Relaxed point defects in Ba4SnO6 (R-3c)

Each is one defect in a periodic cell, named by the atoms that it adds and removes. Nearby atoms may have rearranged, and its site needn't be the most stable one. Unless it was free, the lattice is the bulk crystal's, which may come from another functional.

One interstitial Sn atom (Ba24O36Sn7, charge +4), loosely relaxed in r2SCAN:
67
Lattice="5.1851 8.9808 0 10.3702 0 0 0 0 -12.8423" pbc="T T T"
Sn 15.401 8.897 -12.763
O 11.929 5.543 -12.279
O 9.643 4.266 -12.11
Ba 7.056 6.201 -11.861
O 9.547 7.43 -11.869
Ba 4.859 3.081 -11.814
O 4.394 7.23 -11.682
O 6.832 8.974 -11.615
Ba 12.211 8.828 -11.543
O 9.261 1.214 -11.417
Ba 11.663 2.488 -10.974
Sn 10.348 5.871 -10.788
O 6.145 1.594 -9.885
O 5.817 4.528 -9.827
O 3.424 2.68 -9.667
Ba 8.424 3.173 -9.627
Ba 3.268 5.624 -9.597
O 8.622 5.951 -9.602
O 11.418 7.275 -9.597
Ba 5.154 8.641 -9.565
Ba 8.951 8.858 -9.577
O 11.116 4.436 -9.453
Sn 5.199 2.934 -8.583
O 9.779 1.524 -7.748
O 14.544 7.491 -7.565
O 6.957 8.675 -7.643
Ba 7.096 0.194 -7.549
Ba 6.611 5.907 -7.494
Ba 10.281 5.972 -7.527
Ba 1.927 2.722 -7.406
O 6.993 3.132 -7.401
O 4.567 1.366 -7.307
O 4.214 4.356 -7.329
Sn 5.239 8.957 -6.418
O 11.054 7.624 -5.628
Ba 9.007 3.001 -5.494
O 11.347 4.623 -5.498
Ba 5.33 3.021 -5.431
Ba 13.777 6.254 -5.396
Ba 8.491 8.736 -5.375
O 8.666 0.265 -5.267
O 8.698 5.664 -5.333
O 1.061 1.431 -5.23
O 5.882 7.459 -5.072
Sn 10.465 6.101 -4.302
Ba 6.712 0.148 -3.572
Ba 2.082 3.313 -3.585
O 4.201 1.649 -3.4
O 4.518 4.535 -3.397
O 7.066 2.842 -3.35
Ba 10.3 0.234 -3.191
Ba 7.097 5.856 -3.18
O 12.21 6.386 -3.219
O 9.323 7.405 -3.158
Sn 5.306 2.99 -2.274
O 10.223 4.544 -2.33
O 6.125 7.759 -1.299
Ba 3.784 6.038 -1.226
Ba 10.764 7.248 -1.181
O 13.708 8.857 -1.176
Ba 3.017 0.527 -1.086
O 5.628 1.436 -0.906
O 10.872 1.888 -0.945
Ba 8.227 2.609 -0.894
O 6.036 4.371 -0.923
O 2.769 3.405 -0.818
Sn 11.182 3.998 -0.672

One interstitial Sn atom (Ba24O36Sn7, charge +2), loosely relaxed in r2SCAN:
67
Lattice="5.1851 8.9808 0 10.3702 0 0 0 0 -12.8423" pbc="T T T"
Sn 15.461 8.941 -12.777
O 9.454 4.558 -12.29
O 12.116 5.901 -11.878
Ba 7.111 6.203 -11.875
Ba 5.132 2.835 -11.763
O 9.645 7.593 -11.831
O 1.71 0.19 -11.713
O 9.348 1.358 -11.487
Ba 11.899 2.821 -11.486
O 4.529 7.348 -11.533
Ba 12.416 8.719 -11.284
Sn 10.382 5.955 -10.774
O 5.851 4.506 -9.827
O 6.225 1.547 -9.731
O 3.463 2.695 -9.729
Ba 8.496 3.223 -9.6
O 11.035 4.346 -9.552
Ba 3.329 5.675 -9.594
O 8.626 6.022 -9.611
Ba 5.344 8.917 -9.579
Ba 8.978 8.903 -9.558
O 11.349 7.319 -9.364
Sn 5.205 2.964 -8.542
O 9.735 1.571 -7.662
O 14.555 7.563 -7.664
O 6.972 8.729 -7.589
Ba 7.063 0.208 -7.483
Ba 1.901 2.707 -7.465
Ba 10.27 5.865 -7.495
Ba 6.595 5.954 -7.481
O 6.972 3.203 -7.358
O 4.53 1.417 -7.26
O 4.166 4.394 -7.341
Sn 5.195 8.962 -6.408
O 11.008 7.533 -5.595
O 11.327 4.559 -5.484
Ba 8.969 3.007 -5.358
Ba 5.281 3.118 -5.381
O 8.61 5.738 -5.385
Ba 13.678 6.248 -5.379
O 8.614 0.211 -5.252
Ba 8.452 8.678 -5.339
O 1.015 1.376 -5.176
O 5.819 7.403 -5.133
Sn 10.355 5.998 -4.223
Ba 6.559 0.16 -3.666
O 4.17 1.594 -3.512
Ba 2.059 3.213 -3.533
O 4.476 4.566 -3.351
O 6.914 2.794 -3.333
Ba 10.215 0.061 -3.18
O 12.111 6.242 -3.151
Ba 7.086 5.742 -3.094
O 9.369 7.394 -3.013
O 9.635 4.386 -2.897
Sn 5.13 2.942 -2.174
O 6.107 7.67 -1.258
Ba 3.107 0.342 -1.169
O 10.793 1.877 -1.211
Sn 10.727 4.237 -1.128
Ba 11.09 7.451 -1.053
O 13.699 8.71 -1.08
O 5.763 1.229 -1.015
Ba 3.759 5.856 -1.027
Ba 8.131 2.458 -0.945
O 3.438 3.037 -0.945
O 6.108 4.311 -0.862

One interstitial Sn atom (Ba24O36Sn7, charge +3, atomic moments summing to 0.8 μB), loosely relaxed in r2SCAN:
67
Lattice="5.1851 8.9808 0 10.3702 0 0 0 0 -12.8423" pbc="T T T"
Sn 15.41 8.782 -12.695
O 9.395 4.507 -12.281
O 11.948 5.596 -12.175
Ba 7.11 6.156 -11.862
Ba 5.118 2.869 -11.771
O 9.684 7.549 -11.844
O 1.671 0.086 -11.708
O 9.375 1.295 -11.507
Ba 11.87 2.721 -11.473
O 4.433 7.233 -11.504
Ba 12.368 8.753 -11.284
Sn 10.36 5.9 -10.799
O 5.868 4.481 -9.809
O 6.231 1.525 -9.738
O 3.467 2.653 -9.73
Ba 8.491 3.192 -9.581
O 11.041 4.325 -9.589
Ba 3.319 5.603 -9.579
O 8.637 5.998 -9.605
O 11.428 7.224 -9.477
Ba 5.299 8.853 -9.532
Ba 8.975 8.873 -9.547
Sn 5.212 2.934 -8.537
O 9.734 1.552 -7.658
O 14.561 7.538 -7.609
O 6.967 8.718 -7.59
Ba 7.095 0.201 -7.471
Ba 1.914 2.688 -7.451
Ba 10.314 5.887 -7.496
O 4.167 4.379 -7.359
Ba 6.605 5.939 -7.448
O 4.549 1.386 -7.266
O 6.98 3.174 -7.348
Sn 5.207 8.963 -6.375
O 11.05 7.539 -5.592
O 11.309 4.582 -5.465
Ba 8.97 3.026 -5.361
Ba 5.261 3.125 -5.386
O 8.626 5.76 -5.387
Ba 13.694 6.258 -5.344
Ba 8.465 8.701 -5.345
O 8.637 0.232 -5.219
O 1.034 1.404 -5.185
O 5.83 7.444 -5.068
Sn 10.362 6.039 -4.216
Ba 6.563 0.211 -3.703
O 4.171 1.625 -3.501
Ba 2.046 3.251 -3.509
O 4.497 4.589 -3.361
O 6.929 2.819 -3.339
Ba 10.247 0.174 -3.151
Ba 7.084 5.778 -3.107
O 12.107 6.211 -3.095
O 9.387 7.471 -3.034
O 9.654 4.517 -2.819
Sn 5.141 2.967 -2.176
O 10.864 2.265 -1.283
O 6.086 7.69 -1.258
Ba 3.084 0.395 -1.191
Ba 3.754 5.843 -1.105
Ba 11.085 7.558 -1.1
O 13.726 8.734 -1.073
O 5.748 1.257 -1.009
O 3.431 3.087 -0.955
Sn 10.708 4.364 -1.038
Ba 8.152 2.474 -0.948
O 6.125 4.326 -0.87

One interstitial Sn atom (Ba24O36Sn7, charge +1, atomic moments summing to 0.6 μB), relaxed in r2SCAN:
67
Lattice="5.1851 8.9808 0 10.3702 0 0 0 0 -12.8423" pbc="T T T"
Sn 5.179 8.876 -12.804
O 9.329 4.477 -11.973
O 12.1 5.898 -11.9
Ba 7.131 6.161 -11.851
Ba 5.175 2.807 -11.768
Ba 11.808 2.892 -11.766
O 9.759 7.634 -11.814
O 1.778 0.135 -11.686
O 9.392 1.345 -11.546
O 4.558 7.329 -11.507
Ba 12.524 8.681 -11.171
Sn 10.397 5.978 -10.724
O 3.471 2.705 -9.758
O 5.881 4.487 -9.828
O 6.249 1.54 -9.718
Ba 8.52 3.238 -9.601
Ba 3.342 5.637 -9.619
Ba 8.981 8.917 -9.579
Ba 5.379 8.962 -9.604
O 11.079 4.349 -9.548
O 8.646 6.1 -9.531
O 11.389 7.31 -9.318
Sn 5.201 2.964 -8.545
O 9.729 1.59 -7.667
O 14.543 7.586 -7.704
O 6.956 8.771 -7.591
Ba 7.057 0.215 -7.493
Ba 1.901 2.694 -7.462
Ba 10.311 5.835 -7.485
Ba 6.602 5.968 -7.507
O 4.132 4.409 -7.377
O 4.516 1.423 -7.258
O 6.926 3.211 -7.315
Sn 5.173 8.962 -6.424
O 11.031 7.517 -5.647
Ba 8.948 3.003 -5.365
Ba 5.137 3.165 -5.368
O 11.364 4.545 -5.427
O 8.625 5.776 -5.44
Ba 13.632 6.221 -5.382
Ba 8.419 8.704 -5.36
O 8.592 0.189 -5.272
O 5.815 7.344 -5.21
O 0.96 1.334 -5.124
Sn 10.354 6.011 -4.241
Ba 6.481 0.202 -3.8
O 4.114 1.628 -3.478
O 6.879 2.807 -3.407
O 4.44 4.599 -3.299
Ba 12.208 3.188 -3.212
Ba 15.371 8.821 -3.202
Ba 7.099 5.69 -3.108
O 12.082 6.29 -3.113
O 9.4 7.46 -3.091
O 9.571 4.34 -3.016
Sn 5.13 2.956 -2.171
O 10.988 1.421 -1.278
Ba 3.119 0.238 -1.187
O 6.131 7.481 -1.231
O 5.848 1.312 -1.052
Ba 8.316 2.416 -1.057
Ba 11.276 7.759 -1.06
O 13.737 8.666 -1.054
Sn 10.266 4.94 -1.049
Ba 3.756 5.826 -0.98
O 3.444 3.037 -0.901
O 6.171 4.258 -0.867

O in place of one Ba atom (Ba23O37Sn6, charge -2), loosely relaxed in r2SCAN:
66
Lattice="5.1851 8.9808 0 10.3702 0 0 0 0 -12.8423" pbc="T T T"
Sn 15.531 8.961 -12.756
O 9.342 4.583 -11.9
O 12.088 5.817 -11.929
O 9.644 7.577 -11.935
O 9.223 1.412 -11.784
Ba 5.143 2.979 -11.795
O 1.738 0.186 -11.691
Ba 7.018 6.28 -11.725
O 4.478 7.321 -11.694
Ba 12.272 8.736 -11.729
Ba 11.695 2.866 -11.549
Sn 10.372 6.024 -10.686
O 6.236 1.615 -9.84
O 3.463 2.784 -9.803
O 5.848 4.583 -9.824
Ba 8.57 3.097 -9.726
Ba 13.772 5.909 -9.65
Ba 3.413 0.006 -9.608
O 8.63 6.205 -9.476
O 11.398 7.427 -9.463
O 11.097 4.502 -9.44
O 10.462 1.467 -9.023
Sn 5.198 2.966 -8.604
O 9.788 1.597 -7.678
Ba 7.137 0.224 -7.635
Ba 1.887 2.718 -7.551
Ba 6.606 5.95 -7.564
O 14.51 7.526 -7.595
Ba 10.34 6.023 -7.501
O 7.018 8.596 -7.488
O 4.505 1.371 -7.371
O 6.96 3.127 -7.374
O 4.205 4.369 -7.343
Sn 5.254 8.848 -6.48
O 11.388 4.567 -5.529
O 8.643 5.764 -5.489
O 11.086 7.563 -5.496
Ba 5.224 2.944 -5.394
Ba 8.978 2.977 -5.352
Ba 13.685 6.198 -5.374
O 8.679 0.246 -5.296
Ba 8.508 8.702 -5.322
O 1.036 1.35 -5.227
O 5.84 7.298 -5.119
Sn 10.38 5.959 -4.281
O 4.165 1.561 -3.399
O 6.928 2.759 -3.401
O 4.497 4.541 -3.412
Ba 1.893 3.207 -3.204
Ba 7.045 5.729 -3.207
Ba 11.811 8.942 -3.203
Ba 15.529 8.976 -3.202
O 9.695 4.349 -3.073
O 12.102 6.135 -3.055
O 9.357 7.347 -3.04
Sn 5.187 2.967 -2.17
O 11.055 1.579 -1.25
O 6.218 7.564 -1.262
O 13.794 8.724 -1.283
Ba 3.279 0.237 -1.051
Ba 8.498 2.715 -1.097
Ba 3.748 5.985 -1.069
O 3.459 3.157 -0.957
Ba 10.366 5.943 -1.043
O 5.881 1.386 -0.941
O 6.209 4.37 -0.942

O in place of one Ba atom (Ba23O37Sn6, charge -4), loosely relaxed in r2SCAN:
66
Lattice="5.1851 8.9808 0 10.3702 0 0 0 0 -12.8423" pbc="T T T"
Sn 5.149 8.914 -12.797
O 9.68 7.586 -12
O 1.77 0.042 -11.894
O 9.349 4.585 -11.868
O 12.085 5.852 -11.927
O 9.183 1.338 -11.84
Ba 5.343 2.965 -11.759
Ba 11.812 2.924 -11.667
Ba 7.048 6.251 -11.699
O 4.477 7.292 -11.694
Ba 12.259 8.705 -11.711
Sn 10.349 6.077 -10.667
O 3.634 2.923 -9.87
O 6.393 1.671 -9.775
O 5.896 4.672 -9.799
Ba 3.077 0.174 -9.634
O 0.98 1.695 -9.633
Ba 8.987 2.748 -9.635
Ba 13.756 5.867 -9.63
O 8.621 6.369 -9.49
O 11.461 7.447 -9.469
O 11.087 4.61 -9.398
Sn 5.273 3.017 -8.601
Ba 7.084 0.24 -7.573
Ba 1.821 2.715 -7.601
Ba 6.586 5.981 -7.554
O 14.449 7.521 -7.576
Ba 10.273 6.105 -7.508
O 4.488 1.404 -7.394
O 9.524 1.553 -7.371
O 6.94 8.619 -7.427
O 6.92 3.195 -7.273
O 4.211 4.407 -7.338
Sn 5.146 8.913 -6.47
O 11.326 4.593 -5.522
O 8.6 5.779 -5.468
O 11.017 7.573 -5.462
Ba 5.117 2.951 -5.401
Ba 13.652 6.213 -5.377
Ba 8.891 2.958 -5.338
Ba 8.439 8.707 -5.316
O 8.582 0.086 -5.106
O 1.032 1.356 -5.131
O 5.805 7.285 -5.133
Sn 10.334 5.947 -4.269
O 4.119 1.555 -3.387
O 6.874 2.743 -3.412
O 4.454 4.527 -3.38
Ba 1.85 3.188 -3.214
Ba 7.007 5.708 -3.219
Ba 5.16 8.927 -3.212
Ba 11.801 8.913 -3.204
O 9.664 4.34 -3.039
O 12.069 6.116 -3.049
O 9.313 7.321 -3.013
Sn 5.172 2.942 -2.157
O 11.025 1.571 -1.292
O 6.158 7.476 -1.319
O 13.775 8.67 -1.294
Ba 3.302 0.188 -1.091
Ba 8.498 2.686 -1.098
Ba 3.745 5.955 -1.053
O 5.893 1.359 -0.958
O 6.236 4.352 -0.967
Ba 10.369 5.904 -1.025
O 3.504 3.125 -0.902

O in place of one Ba atom (Ba23O37Sn6, charge -1, atomic moments summing to 0.9 μB), loosely relaxed in r2SCAN:
66
Lattice="5.1851 8.9808 0 10.3702 0 0 0 0 -12.8423" pbc="T T T"
Sn 15.534 8.965 -12.736
O 9.337 4.583 -11.936
O 12.099 5.77 -11.905
O 9.661 7.569 -11.935
Ba 5.108 2.973 -11.792
O 1.749 0.187 -11.685
O 9.244 1.404 -11.703
Ba 7.012 6.297 -11.743
O 4.477 7.322 -11.686
Ba 12.273 8.726 -11.716
Ba 11.711 2.885 -11.601
Sn 10.37 5.997 -10.694
O 6.199 1.578 -9.829
O 3.459 2.8 -9.762
Ba 8.476 3.201 -9.789
O 5.886 4.547 -9.817
Ba 3.426 5.913 -9.659
Ba 8.627 8.973 -9.622
O 8.621 6.159 -9.498
O 11.39 7.384 -9.461
O 11.048 4.429 -9.427
O 10.417 1.462 -9.109
Sn 5.211 2.954 -8.588
O 9.753 1.497 -7.902
Ba 7.078 0.183 -7.605
Ba 6.616 5.952 -7.573
O 14.528 7.523 -7.599
Ba 1.966 2.767 -7.505
Ba 10.321 6.003 -7.501
O 7 8.632 -7.518
O 6.993 3.116 -7.378
O 4.503 1.384 -7.336
O 4.214 4.363 -7.322
Sn 5.272 8.802 -6.451
O 11.404 4.564 -5.536
O 8.643 5.766 -5.482
O 11.085 7.563 -5.498
Ba 5.273 2.954 -5.374
O 8.696 0.264 -5.346
O 0.988 1.383 -5.312
Ba 8.983 2.992 -5.327
Ba 13.686 6.198 -5.35
Ba 8.525 8.7 -5.327
O 5.861 7.315 -5.089
Sn 10.384 5.963 -4.279
O 4.159 1.573 -3.407
O 6.944 2.755 -3.373
O 4.508 4.543 -3.406
Ba 10.33 0.046 -3.182
Ba 1.898 3.238 -3.182
Ba 7.058 5.733 -3.185
Ba 11.79 8.95 -3.185
O 9.701 4.357 -3.068
O 12.115 6.145 -3.063
O 9.371 7.357 -3.036
Sn 5.185 2.972 -2.156
O 6.203 7.585 -1.276
O 13.798 8.753 -1.258
O 11.039 1.598 -1.226
Ba 3.276 0.242 -1.057
Ba 8.485 2.717 -1.073
Ba 3.765 5.99 -1.069
O 3.442 3.168 -0.957
Ba 10.392 5.949 -1.043
O 5.865 1.386 -0.93
O 6.201 4.373 -0.919

O in place of one Ba atom (Ba23O37Sn6, charge -3, atomic moments summing to 0.8 μB), relaxed in r2SCAN:
66
Lattice="5.1851 8.9808 0 10.3702 0 0 0 0 -12.8423" pbc="T T T"
Sn 15.521 8.924 -12.772
O 9.663 7.579 -11.959
O 9.346 4.568 -11.881
O 12.078 5.818 -11.945
O 1.764 0.08 -11.825
O 9.217 1.356 -11.767
Ba 11.788 2.943 -11.777
Ba 5.271 2.981 -11.768
Ba 7.027 6.259 -11.694
O 4.473 7.293 -11.69
Ba 12.272 8.7 -11.706
Sn 10.357 6.037 -10.675
O 6.32 1.645 -9.795
O 3.552 2.888 -9.848
O 5.882 4.629 -9.798
Ba 3.256 0.115 -9.63
O 1.004 1.724 -9.617
Ba 8.848 2.885 -9.633
Ba 3.383 5.861 -9.636
O 8.632 6.293 -9.478
O 11.434 7.42 -9.473
O 11.1 4.536 -9.415
Sn 5.235 3.002 -8.594
Ba 7.099 0.232 -7.577
Ba 6.58 5.99 -7.562
O 14.45 7.516 -7.579
O 9.569 1.562 -7.452
Ba 1.85 2.715 -7.477
Ba 10.308 6.066 -7.501
O 6.939 8.65 -7.498
O 4.476 1.396 -7.384
O 6.928 3.178 -7.318
O 4.19 4.385 -7.321
Sn 5.156 8.919 -6.496
O 11.356 4.579 -5.519
O 8.612 5.766 -5.482
O 11.031 7.563 -5.468
Ba 5.168 2.936 -5.392
Ba 13.669 6.226 -5.36
Ba 8.903 2.944 -5.345
Ba 8.446 8.689 -5.335
O 1.043 1.365 -5.158
O 8.602 0.119 -5.132
O 5.832 7.316 -5.146
Sn 10.341 5.945 -4.273
O 4.12 1.558 -3.385
O 6.882 2.745 -3.393
O 4.46 4.525 -3.39
Ba 1.853 3.203 -3.211
Ba 7.015 5.703 -3.219
Ba 11.802 8.924 -3.207
Ba 15.535 8.956 -3.213
O 9.664 4.346 -3.042
O 12.066 6.126 -3.039
O 9.311 7.33 -3.029
Sn 5.165 2.947 -2.152
O 11.03 1.584 -1.267
O 6.171 7.508 -1.3
O 13.788 8.708 -1.275
Ba 3.288 0.193 -1.082
Ba 8.485 2.678 -1.091
Ba 3.747 5.971 -1.063
O 6.22 4.355 -0.956
Ba 10.342 5.93 -1.035
O 5.874 1.364 -0.942
O 3.471 3.142 -0.91

O in place of one Sn atom (Ba24O37Sn5, charge -2, atomic moments summing to 1.8 μB), loosely relaxed in r2SCAN:
66
Lattice="5.1851 8.9808 0 10.3702 0 0 0 0 -12.8423" pbc="T T T"
O 9.742 0.968 -12.368
O 9.319 4.554 -11.989
O 12.082 5.726 -11.985
O 9.726 7.551 -11.997
Ba 7.037 6.384 -11.904
Ba 12.288 8.572 -11.919
Ba 11.855 2.953 -11.845
Ba 5.272 2.98 -11.704
O 2.091 0.378 -11.364
O 8.879 1.566 -11.428
O 4.517 6.962 -11.328
Sn 10.365 5.939 -10.777
Ba 5.22 8.916 -9.855
O 6.235 1.563 -9.705
O 3.515 2.834 -9.725
O 5.97 4.517 -9.67
Ba 3.292 5.661 -9.563
O 11.431 7.336 -9.55
Ba 9.038 8.964 -9.578
Ba 8.462 3.359 -9.497
O 11.034 4.339 -9.526
O 8.66 6.182 -9.522
Sn 5.209 2.972 -8.488
O 9.689 1.565 -7.682
O 14.552 7.583 -7.65
O 6.899 8.773 -7.671
Ba 10.403 5.99 -7.56
Ba 7.138 0.23 -7.523
Ba 1.859 2.676 -7.54
Ba 6.593 6.029 -7.507
O 4.485 1.385 -7.271
O 6.937 3.141 -7.236
O 4.192 4.381 -7.245
Sn 0.007 -0.001 -6.396
O 11.369 4.542 -5.613
O 8.651 5.832 -5.626
O 11.122 7.546 -5.614
Ba 8.96 2.939 -5.335
Ba 5.186 2.967 -5.306
Ba 13.723 6.278 -5.31
Ba 8.44 8.717 -5.324
O 8.668 0.195 -5.169
O 1.038 1.382 -5.171
O 5.875 7.411 -5.148
Sn 10.37 5.973 -4.382
O 6.898 2.754 -3.351
O 4.114 1.597 -3.326
Ba 1.919 3.304 -3.303
O 4.502 4.564 -3.333
Ba 7.07 5.707 -3.302
Ba 11.73 8.972 -3.318
O 9.608 4.423 -3.161
O 12.086 6.069 -3.176
O 9.433 7.397 -3.169
Ba 15.541 8.973 -2.865
Sn 5.176 2.972 -2.091
O 6.609 7.412 -1.502
O 13.419 8.429 -1.499
O 11.069 2.078 -1.445
Ba 8.468 2.787 -1.154
Ba 10.399 5.963 -1.168
Ba 3.251 0.251 -1.008
O 5.885 1.385 -0.889
O 6.242 4.36 -0.897
Ba 3.872 5.996 -0.938
O 3.497 3.193 -0.839

O in place of one Sn atom (Ba24O37Sn5, charge -4), loosely relaxed in r2SCAN:
66
Lattice="5.1851 8.9808 0 10.3702 0 0 0 0 -12.8423" pbc="T T T"
Ba 12.402 8.511 -12.084
O 9.313 4.606 -11.999
O 12.102 5.676 -12.021
O 9.779 7.555 -12.037
O 9.481 1.427 -11.914
Ba 11.828 2.883 -11.916
Ba 7.06 6.379 -11.888
Ba 5.391 2.879 -11.657
O 4.548 6.935 -11.359
O 2.102 0.356 -11.341
O 8.222 1.653 -11.139
Sn 10.393 5.953 -10.812
Ba 15.522 8.978 -9.961
O 3.509 2.884 -9.707
O 5.975 4.513 -9.628
Ba 3.301 5.65 -9.61
O 11.473 7.324 -9.584
Ba 9.02 8.972 -9.582
O 6.103 1.553 -9.538
O 11.036 4.355 -9.536
O 8.677 6.225 -9.541
Ba 8.49 3.403 -9.398
Sn 5.165 2.998 -8.43
O 9.679 1.577 -7.658
O 14.53 7.591 -7.655
O 6.879 8.775 -7.684
Ba 7.139 0.228 -7.554
Ba 1.837 2.679 -7.556
Ba 10.409 6.013 -7.599
Ba 6.582 6.058 -7.523
O 4.384 1.441 -7.179
O 6.909 3.156 -7.167
O 4.173 4.432 -7.211
Sn 5.186 8.976 -6.411
O 11.31 4.519 -5.676
O 8.633 5.858 -5.672
O 11.132 7.54 -5.652
Ba 8.948 2.92 -5.308
Ba 5.165 2.996 -5.262
Ba 13.724 6.29 -5.293
Ba 8.432 8.733 -5.307
O 8.67 0.19 -5.176
O 1.037 1.37 -5.188
O 5.869 7.393 -5.17
Sn 10.354 5.959 -4.424
O 6.912 2.726 -3.352
O 4.119 1.592 -3.32
Ba 1.925 3.267 -3.322
O 4.535 4.566 -3.289
Ba 7.077 5.692 -3.29
Ba 11.765 8.942 -3.32
O 9.556 4.448 -3.204
O 12.058 6.004 -3.246
O 9.446 7.392 -3.204
Ba 5.198 8.977 -2.812
Sn 5.212 2.937 -2.065
O 13.46 8.31 -1.602
O 11.064 2.092 -1.531
O 6.665 7.376 -1.488
Ba 10.41 5.941 -1.204
Ba 8.532 2.741 -1.068
Ba 3.246 0.256 -0.953
O 5.904 1.324 -0.92
O 6.274 4.324 -0.873
Ba 3.899 5.94 -0.94
O 3.567 3.141 -0.797

O in place of one Sn atom (Ba24O37Sn5, charge -1, atomic moments summing to 2.6 μB), loosely relaxed in r2SCAN:
66
Lattice="5.1851 8.9808 0 10.3702 0 0 0 0 -12.8423" pbc="T T T"
O 9.792 0.902 -12.384
O 9.324 4.555 -11.971
O 12.088 5.74 -11.982
O 9.715 7.557 -11.993
Ba 12.282 8.592 -11.892
Ba 11.849 2.96 -11.845
Ba 7.058 6.336 -11.843
Ba 5.259 2.981 -11.72
O 8.961 1.563 -11.464
O 2.067 0.337 -11.386
O 4.491 6.99 -11.339
Sn 10.374 5.949 -10.766
Ba 5.218 8.936 -9.806
O 6.246 1.57 -9.728
O 3.509 2.827 -9.741
O 5.962 4.534 -9.699
Ba 3.29 5.655 -9.562
Ba 9.042 8.968 -9.573
Ba 8.469 3.348 -9.509
O 11.05 4.349 -9.518
O 8.662 6.181 -9.52
O 11.431 7.347 -9.543
Sn 5.212 2.977 -8.508
O 9.687 1.562 -7.679
O 14.554 7.583 -7.65
O 6.9 8.777 -7.676
Ba 7.133 0.24 -7.516
Ba 1.866 2.686 -7.524
Ba 6.598 6.024 -7.505
Ba 10.395 5.996 -7.548
O 4.495 1.385 -7.293
O 6.932 3.151 -7.254
O 4.186 4.381 -7.267
Sn 5.199 8.977 -6.398
O 11.378 4.558 -5.598
O 8.646 5.822 -5.608
O 11.106 7.557 -5.591
Ba 8.964 2.945 -5.349
Ba 5.179 2.963 -5.319
Ba 13.715 6.275 -5.314
Ba 8.45 8.721 -5.338
O 8.678 0.187 -5.152
O 1.036 1.384 -5.173
O 5.887 7.408 -5.147
Sn 10.368 5.977 -4.363
O 6.894 2.767 -3.351
O 4.111 1.599 -3.327
Ba 1.911 3.308 -3.3
O 4.501 4.57 -3.342
Ba 7.078 5.69 -3.315
Ba 11.723 8.973 -3.305
O 9.613 4.412 -3.151
O 12.082 6.094 -3.149
O 9.396 7.39 -3.144
Ba 15.548 8.974 -2.935
Sn 5.169 2.981 -2.101
O 6.53 7.366 -1.451
O 13.455 8.49 -1.485
O 11.082 2.029 -1.439
Ba 8.473 2.76 -1.159
Ba 10.384 5.951 -1.152
Ba 3.257 0.253 -1.026
Ba 3.858 6 -0.976
O 5.861 1.388 -0.895
O 3.488 3.197 -0.85
O 6.246 4.374 -0.896

O in place of one Sn atom (Ba24O37Sn5, charge -3, atomic moments summing to 0.9 μB), loosely relaxed in r2SCAN:
66
Lattice="5.1851 8.9808 0 10.3702 0 0 0 0 -12.8423" pbc="T T T"
O 9.569 1.079 -12.275
O 9.343 4.551 -12.005
O 12.106 5.714 -12.009
O 9.747 7.527 -12.022
Ba 12.27 8.569 -11.982
Ba 11.848 2.895 -11.896
Ba 7.063 6.383 -11.912
Ba 5.294 2.972 -11.678
O 2.147 0.403 -11.334
O 8.668 1.622 -11.31
O 4.573 6.917 -11.313
Sn 10.391 5.925 -10.797
Ba 5.227 8.968 -9.958
O 6.205 1.567 -9.652
O 3.53 2.864 -9.694
O 5.988 4.509 -9.633
Ba 3.299 5.656 -9.567
O 11.46 7.321 -9.578
Ba 9.048 8.96 -9.576
O 11.036 4.329 -9.538
O 8.678 6.185 -9.538
Ba 8.465 3.389 -9.442
Sn 5.202 2.978 -8.45
O 9.692 1.575 -7.678
O 14.55 7.588 -7.67
O 6.897 8.773 -7.685
Ba 1.856 2.683 -7.558
Ba 10.422 5.997 -7.589
Ba 7.144 0.223 -7.545
Ba 6.592 6.045 -7.51
O 4.461 1.405 -7.222
O 6.937 3.131 -7.196
O 4.203 4.405 -7.215
Sn 5.191 8.977 -6.419
O 11.345 4.529 -5.652
O 8.65 5.847 -5.661
O 11.134 7.543 -5.639
Ba 8.964 2.931 -5.327
Ba 5.18 2.984 -5.272
Ba 13.727 6.274 -5.307
Ba 8.435 8.726 -5.312
O 8.668 0.193 -5.183
O 1.038 1.374 -5.187
O 5.872 7.403 -5.167
Sn 10.368 5.966 -4.413
O 4.115 1.599 -3.313
O 6.906 2.732 -3.341
Ba 1.931 3.29 -3.313
O 4.525 4.578 -3.309
Ba 7.075 5.696 -3.31
Ba 11.729 8.956 -3.309
O 9.592 4.434 -3.187
O 12.076 6.041 -3.215
O 9.44 7.387 -3.194
Ba 15.544 8.973 -2.837
Sn 5.185 2.968 -2.077
O 11.063 2.079 -1.493
O 6.633 7.388 -1.512
O 13.412 8.392 -1.523
Ba 10.412 5.955 -1.191
Ba 8.492 2.773 -1.138
Ba 3.216 0.254 -0.964
O 5.871 1.375 -0.879
O 6.257 4.35 -0.883
Ba 3.892 6.009 -0.924
O 3.516 3.196 -0.822
